Relaxed point defects in K7CsSi8 (Pa-3)

Each is one defect in a periodic cell, named by the atoms that it adds and removes. Nearby atoms may have rearranged, and its site needn't be the most stable one. Unless it was free, the lattice is the bulk crystal's, which may come from another functional.

One Si vacancy (Cs4K28Si31, charge -2), relaxed in r2SCAN:
63
Lattice="13.01 0 0 0 13.01 0 0 0 13.01" pbc="T T T"
K 6.547 6.366 0.024
Cs 6.187 0.064 0.148
K 0.618 0.159 0.222
Cs 12.947 6.43 0.161
K 10.336 2.55 0.548
K 9.592 9.08 0.639
Si 3.78 7.487 0.898
Si 5.566 9.149 1.114
Si 0.863 3.119 1.482
Si 2.985 1.906 1.719
K 5.989 3.463 2.246
K 0.397 10.091 2.493
Si 3.67 9.165 2.587
Si 5.298 7.393 2.786
K 10.546 12.646 3.009
K 8.729 6.104 3.066
Si 1.156 1.39 3.187
K 2.605 5.349 3.305
K 3.745 12.361 3.6
Si 9.028 2.778 3.703
Si 11.595 7.615 3.73
Si 7.501 0.94 3.833
Si 9.992 9.382 4.005
K 6.787 10.177 4.068
K 12.166 3.73 4.182
Si 7.264 2.84 5.328
Si 11.922 9.341 5.413
Si 9.146 1.291 5.586
K 3.438 2.43 5.592
Si 10.162 7.669 5.693
K 3.126 8.679 5.869
K 0.127 6.569 6.255
Cs 12.891 0.125 6.392
Cs 6.503 6.504 6.498
K 6.439 0.107 6.666
K 9.911 4.185 6.979
K 9.364 10.608 7.17
Si 2.814 5.291 7.28
Si 3.791 11.596 7.385
Si 0.924 3.765 7.491
Si 5.72 10.132 7.581
K 0.526 9.597 8.827
K 6.016 3.034 8.851
Si 2.723 3.694 9.066
Si 1.209 5.57 9.101
Si 3.886 9.932 9.107
Si 5.319 11.841 9.279
K 10.723 7.079 9.499
K 2.448 0.407 9.8
K 9.024 0.524 9.822
K 4.152 6.779 10.002
Si 9.4 3.831 10.198
Si 7.739 5.568 10.189
Si 12.102 12.194 10.436
K 12.607 2.933 10.508
Si 10.453 10.427 10.497
K 7.114 9.349 10.594
Si 7.585 3.689 11.754
Si 9.323 5.371 12.025
Si 12.349 10.325 11.978
K 2.94 10.246 12.287
Si 10.629 11.99 12.342
K 3.247 4.062 12.366

One Si vacancy (Cs4K28Si31, charge -1, atomic moments summing to 0.3 μB), relaxed in r2SCAN:
63
Lattice="13.01 0 0 0 13.01 0 0 0 13.01" pbc="T T T"
K 6.546 6.399 0.023
Cs 6.333 0.004 0.146
Cs 12.943 6.454 0.141
K 0.649 0.153 0.196
K 10.335 2.544 0.528
K 9.602 9.045 0.623
Si 3.768 7.484 0.9
Si 5.536 9.167 1.113
Si 0.883 3.113 1.434
Si 2.947 2.003 1.839
K 6.017 3.46 2.227
K 0.38 10.083 2.49
Si 3.639 9.159 2.592
Si 5.293 7.412 2.787
K 10.537 12.61 3.01
K 8.741 6.094 3.077
Si 1.138 1.297 3.17
K 2.565 5.439 3.341
K 3.778 12.341 3.64
Si 9.039 2.763 3.675
Si 11.623 7.584 3.742
Si 7.503 0.925 3.829
Si 10.008 9.347 3.979
K 6.803 10.172 4.075
K 12.186 3.723 4.179
Si 7.279 2.845 5.307
Si 11.931 9.342 5.4
Si 9.156 1.297 5.571
K 3.433 2.398 5.638
Si 10.18 7.667 5.696
K 3.129 8.691 5.885
K 0.137 6.594 6.305
Cs 12.855 0.101 6.399
Cs 6.521 6.512 6.484
K 6.482 0.116 6.697
K 9.934 4.185 6.982
K 9.362 10.592 7.163
Si 2.819 5.266 7.283
Si 3.805 11.623 7.368
Si 0.91 3.76 7.495
Si 5.715 10.145 7.612
K 6.016 3.054 8.834
K 0.491 9.606 8.82
Si 2.714 3.666 9.065
Si 1.222 5.555 9.111
Si 3.846 9.967 9.099
Si 5.297 11.863 9.296
K 10.708 7.069 9.501
K 2.398 0.403 9.719
K 9.024 0.53 9.803
K 4.171 6.795 9.964
Si 9.373 3.831 10.206
Si 7.726 5.577 10.2
Si 12.093 12.216 10.449
K 12.579 2.945 10.495
Si 10.458 10.441 10.502
K 7.112 9.352 10.591
Si 7.559 3.698 11.766
Si 9.311 5.369 12.038
Si 12.349 10.343 11.987
K 2.91 10.181 12.266
K 3.269 4.096 12.352
Si 10.618 11.999 12.354

One interstitial Cs atom (Cs5K28Si32, charge +1), loosely relaxed in r2SCAN:
65
Lattice="13.01 0 0 0 13.01 0 0 0 13.01" pbc="T T T"
K 6.762 6.343 0.171
K 10.201 2.478 0.37
K 9.591 8.967 0.523
Si 3.897 7.546 0.767
Si 2.813 1.285 1.026
Si 5.656 9.168 1.119
Si 0.946 2.829 1.263
Cs 6.068 3.3 1.781
K 0.467 10.205 2.407
Si 3.684 9.213 2.491
Si 1.157 0.943 2.797
Si 5.259 7.426 2.784
Si 2.704 2.769 2.898
K 1.931 6.136 2.889
K 10.567 12.493 2.873
K 8.935 5.966 3.153
K 4.111 12.444 3.409
Si 9.3 2.595 3.59
Si 7.655 0.86 3.736
Si 11.85 7.53 3.689
Si 10.201 9.262 3.848
K 6.983 10.15 4.005
K 12.472 3.5 4.112
K 4.736 4.736 4.781
Si 7.509 2.834 5.153
Si 12.114 9.352 5.297
Si 9.248 1.176 5.534
Si 10.408 7.672 5.639
K 3.205 8.911 5.819
K 2.968 1.865 6.133
K 0.376 6.689 6.362
Cs 12.752 12.965 6.503
K 6.392 0.271 6.577
K 10.182 4.121 6.758
Cs 6.941 6.891 6.791
K 9.438 10.66 6.995
Si 3.757 11.75 7.449
Si 0.819 3.803 7.535
Si 2.878 5.104 7.478
Si 5.726 10.322 7.563
K 5.884 3.172 8.792
K 0.577 9.602 8.819
Si 3.934 10.07 9.14
Si 2.517 3.482 9.198
Si 1.215 5.506 9.208
K 10.659 7.049 9.265
Si 5.368 12.004 9.265
K 8.875 0.572 9.513
Si 9.239 3.935 9.858
K 2.47 0.308 10.119
K 4.134 6.874 10.055
Si 7.657 5.693 10.205
Si 11.859 12.145 10.199
K 12.351 2.887 10.338
Si 10.322 10.297 10.275
K 7.063 9.361 10.572
Si 7.593 3.674 11.562
Si 9.391 5.285 11.849
Si 12.182 10.327 11.797
Si 10.335 11.892 12.079
K 3.312 4.118 12.355
K 2.973 10.377 12.358
Cs 12.882 6.586 12.689
K 0.126 0.105 12.929
Cs 6.594 12.797 12.892

One interstitial Cs atom (Cs5K28Si32, charge +2, atomic moments summing to 0.3 μB), loosely relaxed in r2SCAN:
65
Lattice="13.01 0 0 0 13.01 0 0 0 13.01" pbc="T T T"
K 6.774 6.335 0.182
K 10.193 2.474 0.367
K 9.588 8.979 0.531
Si 3.897 7.53 0.749
Si 2.803 1.281 1.058
Si 5.646 9.161 1.11
Si 0.979 2.87 1.265
Cs 6.049 3.282 1.765
K 0.454 10.18 2.403
Si 3.667 9.195 2.472
Si 1.188 0.943 2.818
Si 5.252 7.418 2.773
Si 2.664 2.815 2.937
K 1.919 6.166 2.88
K 10.536 12.454 2.877
K 8.918 5.972 3.174
K 4.135 12.388 3.43
Si 9.293 2.595 3.565
Si 7.654 0.861 3.734
Si 11.845 7.524 3.691
Si 10.187 9.243 3.86
K 6.976 10.119 4.008
K 12.441 3.529 4.116
K 4.746 4.761 4.794
Si 7.518 2.853 5.143
Si 12.109 9.352 5.298
Si 9.248 1.188 5.525
Si 10.42 7.661 5.654
K 3.21 8.913 5.808
K 2.975 1.846 6.137
K 0.402 6.694 6.346
Cs 12.738 12.952 6.519
K 6.401 0.276 6.58
K 10.191 4.134 6.755
Cs 6.956 6.902 6.788
K 9.427 10.653 6.992
Si 3.755 11.75 7.434
Si 0.818 3.793 7.545
Si 2.899 5.11 7.518
Si 5.726 10.326 7.562
K 5.882 3.17 8.781
K 0.566 9.629 8.805
Si 3.916 10.082 9.129
Si 2.505 3.444 9.188
Si 1.22 5.502 9.206
K 10.686 7.077 9.257
Si 5.371 12.001 9.262
K 8.871 0.551 9.513
Si 9.231 3.914 9.843
K 2.457 0.272 10.104
K 4.143 6.922 10.07
Si 7.68 5.705 10.208
Si 11.863 12.162 10.212
K 12.338 2.871 10.34
Si 10.325 10.315 10.274
K 7.072 9.371 10.572
Si 7.616 3.654 11.547
Si 9.402 5.301 11.825
Si 12.186 10.333 11.797
Si 10.336 11.897 12.088
K 3.326 4.147 12.319
K 2.961 10.357 12.346
Cs 12.886 6.634 12.695
Cs 6.619 12.759 12.9
K 0.116 0.102 12.954

One interstitial K atom (Cs4K29Si32, charge +1), relaxed in r2SCAN:
65
Lattice="13.01 0 0 0 13.01 0 0 0 13.01" pbc="T T T"
Cs 12.742 6.556 0.13
K 6.345 6.185 0.189
Cs 6.895 12.645 0.427
K 10.153 2.429 0.465
K 9.355 8.867 0.572
Si 2.858 1.38 1.033
Si 3.722 7.749 1.04
Si 5.686 9.184 1.143
Si 0.824 2.722 1.16
K 5.916 3.326 2.438
K 0.543 9.899 2.414
Si 3.897 9.437 2.726
Si 1.22 0.988 2.796
Si 2.569 2.977 2.792
Si 5.339 7.512 2.855
K 10.624 12.467 2.946
K 8.882 5.949 3.131
Si 9.232 2.606 3.66
K 2.474 6.143 3.729
K 4.098 12.622 3.656
Si 7.636 0.825 3.9
Si 11.858 7.36 3.865
Si 10.288 9.185 3.853
K 12.44 3.611 4.028
K 7.027 10.159 4.162
Si 7.521 2.795 5.324
Si 12.133 9.237 5.396
Si 9.332 1.178 5.593
Si 10.303 7.66 5.714
K 2.924 9.091 5.935
K 3.445 2.384 5.979
Cs 12.932 12.962 6.302
Cs 6.558 6.78 6.469
K 0.092 6.486 6.655
K 6.65 0.17 6.883
K 10.179 4.077 6.951
K 9.544 10.63 7.108
Si 3.796 11.924 7.376
Si 2.845 5.246 7.556
Si 5.563 10.312 7.731
Si 0.996 3.674 7.807
K 6.133 3.555 8.465
K 0.376 9.375 9.008
Si 3.576 10.244 9.08
Si 2.824 3.67 9.365
Si 1.267 5.497 9.404
Si 5.139 12.026 9.41
K 1.914 0.382 9.532
K 10.476 7.119 9.511
K 8.932 0.633 9.736
K 4.119 7.074 10.006
Si 9.293 3.972 10.145
Si 11.799 12.031 10.33
Si 7.619 5.683 10.354
Si 10.109 10.341 10.457
K 6.916 9.398 10.627
K 12.465 3.021 10.68
K 4.769 1.748 11.321
Si 7.499 3.647 11.696
Si 12.022 10.182 11.911
Si 9.214 5.319 12.134
Si 10.348 11.892 12.276
K 3.174 10.608 12.418
K 2.958 4.606 12.665
K 0.317 12.832 12.999

One interstitial Si atom (Cs4K28Si33, charge -2), relaxed in r2SCAN:
65
Lattice="13.01 0 0 0 13.01 0 0 0 13.01" pbc="T T T"
K 0.044 12.883 0.039
Cs 6.641 0.338 0.131
K 10.358 2.419 0.494
Si 7.607 3.846 0.533
K 9.396 8.923 0.485
Si 3.647 7.909 1.021
Si 2.748 1.031 1.05
Si 0.988 2.707 1.176
Si 5.651 9.292 1.158
K 0.628 10.066 2.367
K 9.031 5.858 2.732
Si 1.108 0.884 2.819
Si 2.735 2.655 2.803
Si 5.279 7.54 2.785
Si 3.896 9.521 2.768
K 10.588 12.547 3.053
K 5.843 3.791 3.185
K 2.414 5.962 3.402
Si 11.903 7.488 3.637
Si 10.319 9.284 3.676
K 4.21 12.635 3.684
Si 9.302 2.567 3.904
K 7.049 10.179 4.047
Si 7.695 0.832 4.098
K 12.494 3.458 4.124
Si 12.114 9.296 5.267
Si 10.296 7.679 5.454
Si 7.632 2.723 5.613
Si 9.394 1.093 5.86
K 2.963 8.915 5.866
K 3.308 2.191 6.075
K 0.033 6.507 6.398
Cs 6.712 6.74 6.451
Cs 12.932 12.935 6.544
K 9.48 10.604 6.942
K 6.601 0.104 7.019
K 10.155 4.181 7.114
Si 2.757 5.237 7.396
Si 3.7 11.842 7.411
Si 0.87 3.708 7.627
Si 5.481 10.21 7.663
K 5.876 3.475 8.489
K 0.317 9.435 8.806
Si 3.512 10.085 9.031
Si 1.085 5.561 9.155
Si 2.632 3.743 9.274
Si 5.085 11.838 9.422
K 9.006 0.789 9.579
K 10.662 7.063 9.84
K 2.335 0.463 9.978
K 3.947 6.986 9.975
Si 7.769 5.597 10.176
Si 10.218 10.38 10.183
Si 11.874 12.108 10.244
Si 9.542 3.998 10.356
K 12.613 2.893 10.592
K 7.029 9.442 10.578
Si 7.373 3.388 11.229
Si 12.026 10.203 11.763
Si 10.265 11.86 12.058
Si 9.078 5.4 12.278
K 3.262 10.743 12.4
K 4.065 3.539 12.455
K 6.125 6.451 12.767
Cs 0.118 6.472 12.962

One interstitial Si atom (Cs4K28Si33, charge -1, atomic moments summing to 0.4 μB), relaxed in r2SCAN:
65
Lattice="13.01 0 0 0 13.01 0 0 0 13.01" pbc="T T T"
K 0.08 12.808 0.073
Cs 6.66 0.265 0.154
Si 7.657 3.916 0.404
K 9.427 8.944 0.512
K 10.403 2.4 0.569
Si 3.651 7.9 1
Si 2.763 1.023 1.052
Si 0.979 2.681 1.15
Si 5.652 9.296 1.138
K 0.626 10.031 2.383
Si 1.126 0.894 2.828
Si 2.727 2.686 2.774
K 8.997 5.9 2.789
Si 5.302 7.527 2.755
Si 3.903 9.492 2.761
K 5.844 3.754 3.124
K 10.592 12.526 3.067
K 2.413 5.982 3.41
Si 11.879 7.476 3.658
Si 10.297 9.271 3.705
K 4.194 12.622 3.703
Si 9.292 2.598 3.876
K 7.041 10.185 4.044
Si 7.679 0.857 4.075
K 12.499 3.466 4.127
Si 12.107 9.291 5.278
Si 10.294 7.675 5.495
Si 7.624 2.755 5.585
Si 9.396 1.127 5.808
K 2.958 8.937 5.88
K 3.286 2.21 6.044
K 0.051 6.503 6.397
Cs 6.688 6.75 6.444
Cs 12.943 12.927 6.534
K 9.468 10.609 6.931
K 6.625 0.113 7.009
K 10.16 4.174 7.139
Si 2.741 5.236 7.427
Si 3.731 11.853 7.393
Si 0.863 3.695 7.653
Si 5.503 10.215 7.674
K 5.819 3.469 8.441
K 0.317 9.451 8.794
Si 3.521 10.117 9.03
Si 1.056 5.556 9.177
Si 2.617 3.75 9.307
Si 5.099 11.867 9.414
K 9.03 0.75 9.547
K 10.664 7.077 9.795
K 2.314 0.453 9.942
K 3.885 7.031 9.993
Si 7.798 5.516 10.228
Si 10.201 10.406 10.178
Si 11.88 12.113 10.257
Si 9.55 3.964 10.437
K 12.632 2.857 10.625
K 7.024 9.504 10.608
Si 7.345 3.267 11.168
Si 12.007 10.19 11.749
Si 10.269 11.867 12.072
Si 9.178 5.483 12.308
K 4.01 3.541 12.434
K 3.246 10.749 12.388
K 6.127 6.47 12.766
Cs 0.107 6.471 12.976

Cs in place of one Si atom (Cs5K28Si31, charge +1), relaxed in r2SCAN:
64
Lattice="13.01 0 0 0 13.01 0 0 0 13.01" pbc="T T T"
K 6.311 6.267 0.099
K 0.613 0.121 0.156
Cs 12.628 6.573 0.213
K 10.306 2.574 0.54
Cs 7.166 12.536 0.519
K 9.464 8.948 0.655
Si 3.67 7.671 1.014
Si 5.575 9.193 1.133
Si 0.757 3.122 1.296
Si 2.815 2.366 2.016
K 6.082 3.454 2.347
K 0.442 9.975 2.487
Si 3.747 9.372 2.675
Si 5.249 7.485 2.842
K 10.636 12.562 3.049
Si 1.178 1.194 3.085
K 8.833 6.015 3.096
K 2.389 5.698 3.402
K 3.998 12.519 3.632
Si 9.098 2.644 3.682
Si 11.739 7.454 3.863
Si 7.539 0.831 3.955
Si 10.14 9.257 3.977
K 12.274 3.626 4.187
K 6.859 10.131 4.225
Si 7.384 2.802 5.356
Si 12.022 9.261 5.467
Si 9.248 1.245 5.624
K 3.464 2.31 5.747
Si 10.226 7.633 5.756
K 2.9 8.869 5.857
Cs 12.8 12.954 6.316
Cs 6.51 6.609 6.374
K 0.107 6.474 6.516
K 6.671 0.111 6.961
K 10.017 4.145 7.011
K 9.415 10.536 7.219
Si 3.87 11.746 7.243
Si 2.843 5.139 7.378
Si 0.963 3.615 7.654
Si 5.611 10.144 7.719
K 6.1 3.361 8.56
Si 3.546 10.094 8.944
K 0.293 9.407 8.96
K 1.965 0.308 9.236
Si 2.786 3.588 9.215
Si 1.28 5.452 9.23
Si 5.085 11.875 9.369
K 10.503 7.099 9.532
K 4.235 6.957 9.735
K 9.075 0.624 9.848
Si 9.345 3.939 10.242
Si 7.625 5.611 10.305
Si 12 12.141 10.487
K 12.517 2.957 10.594
Si 10.319 10.423 10.639
K 6.997 9.368 10.656
Cs 4.485 1.589 11.773
Si 7.519 3.647 11.764
Si 9.18 5.384 12.147
Si 12.269 10.304 12.06
K 2.891 10.18 12.186
K 2.772 4.781 12.431
Si 10.599 11.999 12.449

Cs in place of one Si atom (Cs5K28Si31, charge -1, atomic moments summing to 0.7 μB), relaxed in r2SCAN:
64
Lattice="13.01 0 0 0 13.01 0 0 0 13.01" pbc="T T T"
K 6.279 6.124 0.082
K 0.73 0.123 0.188
Cs 12.626 6.532 0.191
K 10.332 2.585 0.587
K 9.496 8.96 0.635
Cs 7.132 12.454 0.552
Si 3.712 7.607 1.045
Si 5.676 9.049 1.163
Si 0.664 3.171 1.419
Si 2.831 2.41 2.029
K 5.972 3.472 2.436
K 0.514 9.962 2.433
Si 3.86 9.307 2.692
Si 5.282 7.351 2.873
K 10.752 12.667 3.04
K 8.769 6.098 3.074
Si 1.015 1.433 3.168
K 2.408 5.559 3.391
K 3.799 12.541 3.432
Si 9.102 2.756 3.731
Si 11.713 7.52 3.844
Si 7.585 0.907 3.9
Si 10.115 9.322 3.98
K 12.181 3.845 4.249
K 6.836 10.119 4.22
Si 7.367 2.822 5.378
Si 12.002 9.323 5.449
Si 9.239 1.279 5.626
K 3.317 2.369 5.643
Si 10.214 7.675 5.744
K 3.019 8.767 5.848
Cs 12.82 0.047 6.31
Cs 6.516 6.559 6.434
K 0.124 6.568 6.517
K 6.556 0.101 6.771
K 10.015 4.154 7.031
K 9.419 10.601 7.229
Si 3.847 11.647 7.232
Si 2.816 5.179 7.408
Si 5.688 10.132 7.615
Si 0.91 3.686 7.657
K 6.027 3.253 8.587
K 0.396 9.465 8.955
Si 3.712 10.005 8.977
Si 2.719 3.6 9.229
K 2.035 0.235 9.335
Si 1.243 5.488 9.261
Si 5.181 11.855 9.277
K 10.521 7.128 9.536
K 9.005 0.591 9.861
K 4.209 6.873 9.851
Si 9.415 3.933 10.234
Si 7.634 5.554 10.256
Si 11.97 12.118 10.444
K 12.547 2.865 10.615
K 6.976 9.326 10.617
Si 10.264 10.416 10.628
Si 7.579 3.599 11.725
Cs 4.494 1.579 11.806
Si 12.257 10.288 12.002
Si 9.178 5.393 12.112
K 3.022 10.217 12.228
Si 10.618 11.998 12.429
K 2.695 4.695 12.491

Cs in place of one Si atom (Cs5K28Si31, charge -3), relaxed in r2SCAN:
64
Lattice="13.01 0 0 0 13.01 0 0 0 13.01" pbc="T T T"
K 0.81 0.098 0.094
K 6.375 6.15 0.182
Cs 12.77 6.554 0.201
K 9.532 8.928 0.545
K 10.395 2.56 0.623
Cs 7.296 12.435 0.683
Si 3.747 7.607 1.014
Si 5.671 9.098 1.114
Si 0.644 3.091 1.374
Si 2.805 2.545 2.2
K 0.475 10.067 2.395
K 5.948 3.392 2.489
Si 3.828 9.366 2.609
Si 5.28 7.432 2.87
Si 0.906 1.321 3.089
K 8.878 5.978 3.082
K 10.798 12.707 3.055
K 2.38 5.679 3.403
K 3.774 12.57 3.405
Si 9.151 2.6 3.812
Si 11.731 7.566 3.807
Si 10.135 9.377 3.862
Si 7.51 0.856 4.048
K 12.264 3.812 4.24
K 6.84 10.158 4.208
Si 7.413 2.851 5.437
Si 11.967 9.375 5.402
K 3.226 2.451 5.584
Si 10.159 7.751 5.653
K 2.969 8.684 5.742
Si 9.163 1.188 5.77
Cs 12.845 0.035 6.279
Cs 6.528 6.604 6.443
K 0.004 6.55 6.576
K 6.29 0.275 6.92
K 10.092 4.061 7.097
K 9.363 10.692 7.152
Si 3.674 11.529 7.22
Si 2.776 5.216 7.429
Si 5.635 10.163 7.542
Si 0.929 3.662 7.731
K 6.095 3.393 8.631
K 0.373 9.542 8.776
Si 3.681 9.775 8.856
K 1.994 0.351 9.243
Si 2.775 3.628 9.257
Si 1.244 5.482 9.31
Si 4.972 11.737 9.287
K 10.536 7.157 9.611
K 9.023 0.619 9.85
K 4.227 6.765 9.945
Si 9.411 3.923 10.302
Si 7.683 5.591 10.364
Si 12.006 12.139 10.371
K 6.944 9.359 10.567
Si 10.262 10.46 10.552
K 12.562 2.918 10.696
Cs 4.524 1.436 11.785
Si 7.595 3.597 11.804
Si 12.283 10.25 11.865
K 3.019 10.144 12.117
Si 9.248 5.385 12.187
Si 10.704 11.986 12.381
K 2.81 4.584 12.564

Cs in place of one Si atom (Cs5K28Si31, charge -2, atomic moments summing to 0.3 μB), relaxed in r2SCAN:
64
Lattice="13.01 0 0 0 13.01 0 0 0 13.01" pbc="T T T"
K 0.745 12.978 0.045
K 6.362 6.093 0.094
Cs 12.61 6.53 0.185
Cs 7.131 12.525 0.469
K 10.301 2.516 0.623
K 9.45 8.976 0.631
Si 3.823 7.607 1.055
Si 5.764 9.061 1.174
Si 0.594 2.977 1.253
Si 2.706 2.665 2.297
K 0.552 9.98 2.43
K 5.858 3.533 2.596
Si 3.95 9.287 2.721
Si 5.401 7.351 2.875
Si 0.87 1.278 3.032
K 10.794 12.691 3.017
K 8.837 6.031 3.126
K 3.787 12.589 3.218
K 2.453 5.806 3.481
Si 9.254 2.729 3.842
Si 7.635 0.959 3.862
Si 11.757 7.517 3.857
Si 10.195 9.345 3.948
K 12.377 3.873 4.117
K 6.915 10.156 4.209
Si 7.435 2.847 5.393
Si 12.05 9.32 5.459
K 3.116 2.382 5.627
Si 9.195 1.192 5.698
Si 10.221 7.714 5.727
K 3.025 8.813 5.866
Cs 12.808 0.028 6.274
K 0.081 6.531 6.547
Cs 6.531 6.571 6.493
K 6.324 0.189 6.626
K 10.147 4.08 7.002
K 9.423 10.666 7.189
Si 3.758 11.63 7.311
Si 2.779 5.2 7.471
Si 5.696 10.211 7.58
Si 0.884 3.696 7.75
K 5.991 3.224 8.601
K 0.471 9.451 8.931
Si 3.802 9.959 9.028
Si 2.697 3.652 9.32
Si 1.192 5.522 9.323
Si 5.178 11.897 9.283
K 2 0.297 9.37
K 10.528 7.123 9.542
K 8.928 0.56 9.744
K 4.208 6.809 9.933
Si 9.422 3.886 10.178
Si 7.656 5.518 10.244
Si 11.908 12.051 10.347
K 6.941 9.313 10.589
Si 10.168 10.393 10.577
K 12.524 2.87 10.697
Si 7.595 3.545 11.685
Cs 4.372 1.646 11.935
Si 12.177 10.219 11.918
Si 9.223 5.313 12.081
K 3.112 10.199 12.252
Si 10.591 11.976 12.355
K 2.672 4.721 12.602

K in place of one Si atom (Cs4K29Si31, charge -3), relaxed in r2SCAN:
64
Lattice="13.01 0 0 0 13.01 0 0 0 13.01" pbc="T T T"
K 6.272 6.015 0.072
Cs 12.822 6.502 0.136
K 3.651 1.081 0.273
K 9.452 8.901 0.445
Cs 7.193 12.614 0.391
K 10.434 2.637 0.746
Si 3.698 7.595 0.936
Si 5.668 9.009 1.048
Si 0.672 3.027 1.387
K 0.463 10.13 2.277
Si 3.838 9.351 2.539
K 5.844 3.497 2.633
Si 5.231 7.361 2.799
Si 0.808 1.076 2.897
Si 2.528 2.709 2.877
K 8.894 6.013 2.953
K 10.716 12.684 3.105
K 2.204 5.912 3.386
Si 11.729 7.619 3.701
Si 10.128 9.414 3.699
K 3.558 12.484 3.774
Si 7.698 0.978 3.932
Si 9.258 2.795 3.941
K 6.867 10.064 4.059
K 12.465 3.659 4.33
Si 11.923 9.451 5.285
Si 7.405 2.846 5.462
Si 10.102 7.829 5.498
Si 9.227 1.267 5.799
K 3.117 8.694 5.752
K 3.613 2.747 5.928
Cs 12.913 0.106 6.387
Cs 6.476 6.433 6.522
K 12.82 6.646 6.514
K 6.342 0.166 6.617
K 9.955 4.209 7.145
K 9.333 10.692 7.057
Si 2.624 5.536 7.331
Si 3.744 11.557 7.272
Si 5.712 10.153 7.41
Si 0.886 3.865 7.623
K 0.584 9.51 8.725
Si 3.904 9.87 8.954
Si 2.768 3.888 9.092
Si 5.254 11.811 9.178
Si 1.137 5.652 9.254
K 2.291 0.438 9.446
K 5.84 2.687 9.455
K 9.145 0.708 9.628
K 10.677 7.14 9.669
K 4.196 6.788 9.983
Si 11.913 11.992 10.171
Si 7.762 5.418 10.299
Si 10.131 10.372 10.35
Si 9.663 3.952 10.412
K 6.962 9.255 10.499
K 12.751 2.932 10.643
Si 12.132 10.137 11.7
Si 7.808 3.562 11.886
K 3.03 10.205 12.116
Si 9.276 5.469 12.208
Si 10.535 11.885 12.16
K 2.89 4.444 12.533
K 0.39 0.031 12.902

K in place of one Si atom (Cs4K29Si31, charge -2, atomic moments summing to 0.4 μB), relaxed in r2SCAN:
64
Lattice="13.01 0 0 0 13.01 0 0 0 13.01" pbc="T T T"
K 6.131 5.889 0.02
K 0.534 0.022 0.054
Cs 12.736 6.521 0.116
K 9.462 8.936 0.433
Cs 7.134 12.538 0.389
K 10.377 2.657 0.725
Si 3.657 7.609 0.963
Si 5.682 8.957 1.016
Si 0.633 3.031 1.398
K 0.481 10.06 2.325
Si 3.887 9.373 2.545
K 5.85 3.507 2.646
Si 2.587 2.631 2.727
Si 5.226 7.352 2.787
K 8.839 6.092 2.897
Si 0.789 1.166 3.035
K 10.698 12.689 3.127
K 2.204 5.855 3.411
Si 10.155 9.362 3.714
K 3.621 12.501 3.725
Si 11.755 7.563 3.754
Si 7.645 0.944 3.948
Si 9.119 2.839 3.918
K 6.875 10.044 4.078
K 12.33 3.769 4.323
Si 11.937 9.421 5.313
Si 7.321 2.786 5.504
Si 10.118 7.79 5.534
Si 9.228 1.298 5.76
K 3.112 8.698 5.757
K 3.519 2.581 5.887
Cs 12.882 0.114 6.448
Cs 6.468 6.407 6.464
K 12.869 6.662 6.593
K 6.483 0.053 6.706
K 9.91 4.253 7.101
K 9.366 10.677 7.068
Si 2.658 5.421 7.332
Si 3.795 11.568 7.28
Si 5.705 10.095 7.496
Si 0.854 3.82 7.621
K 0.512 9.571 8.73
Si 3.831 9.874 8.966
Si 2.753 3.772 9.093
K 5.914 2.804 9.234
Si 5.251 11.765 9.242
Si 1.182 5.578 9.266
K 2.289 0.376 9.469
K 10.686 7.163 9.65
K 9.169 0.744 9.712
K 4.234 6.764 9.904
Si 7.752 5.459 10.255
Si 12.008 12.104 10.284
Si 9.697 4.043 10.377
Si 10.256 10.454 10.387
K 7.041 9.21 10.498
K 12.71 2.853 10.613
Si 7.816 3.564 11.788
Si 12.218 10.216 11.785
K 3.028 10.187 12.115
Si 9.212 5.511 12.198
Si 10.599 11.952 12.242
K 2.704 4.598 12.483
K 3.826 1.353 12.97

Si in place of one Cs atom (Cs3K28Si33, charge -3, atomic moments summing to 0.7 μB), relaxed in r2SCAN:
64
Lattice="13.01 0 0 0 13.01 0 0 0 13.01" pbc="T T T"
K 12.988 0.005 0.006
Cs 13.007 6.503 -0.001
K 10.019 2.467 0.568
K 9.503 8.833 0.594
Si 3.679 7.712 0.843
Si 2.755 1.193 0.931
Si 0.918 2.776 1.191
Si 5.542 9.27 1.17
K 5.985 3.573 2.422
K 0.563 10.032 2.459
Si 2.74 2.758 2.747
Si 5.246 7.365 2.662
Si 3.734 9.195 2.748
Si 1.178 0.938 2.777
K 10.548 12.44 2.983
K 4.176 12.425 3.484
K 2.439 6.002 3.58
K 8.435 6.078 3.638
Si 7.703 0.834 3.657
Si 9.159 2.76 3.728
Si 11.825 7.463 3.741
Si 10.242 9.266 3.812
K 12.387 3.502 4.178
K 6.9 9.394 4.56
Si 7.326 2.66 5.234
Si 12.144 9.341 5.29
Si 9.249 1.181 5.53
Si 10.34 7.759 5.652
K 3.574 2.425 5.995
K 3.637 8.474 6.085
Cs 0.001 0.001 6.505
K 0.01 6.518 6.5
Si 6.48 6.468 6.481
K 6.503 13.002 6.485
K 9.371 4.535 6.924
K 9.44 10.587 7.002
Si 2.674 5.245 7.354
Si 3.761 11.827 7.476
Si 0.851 3.679 7.701
Si 5.684 10.352 7.775
K 6.1 3.577 8.463
K 0.633 9.511 8.837
Si 2.749 3.729 9.188
Si 1.182 5.547 9.26
K 4.584 6.934 9.349
Si 3.862 10.266 9.294
Si 5.32 12.193 9.334
K 10.592 6.983 9.429
K 8.84 0.587 9.501
K 2.463 0.557 10.041
Si 10.296 10.232 10.235
Si 11.836 12.07 10.229
Si 9.281 3.809 10.273
Si 7.767 5.64 10.33
K 12.455 2.966 10.538
K 7.042 9.458 10.589
Si 7.457 3.746 11.832
Si 12.093 10.234 11.82
Si 10.235 11.797 12.052
Si 9.315 5.307 12.168
K 3.499 4.167 12.403
K 2.974 10.554 12.448
Cs 6.505 0.002 13.006
K 6.493 6.511 12.994
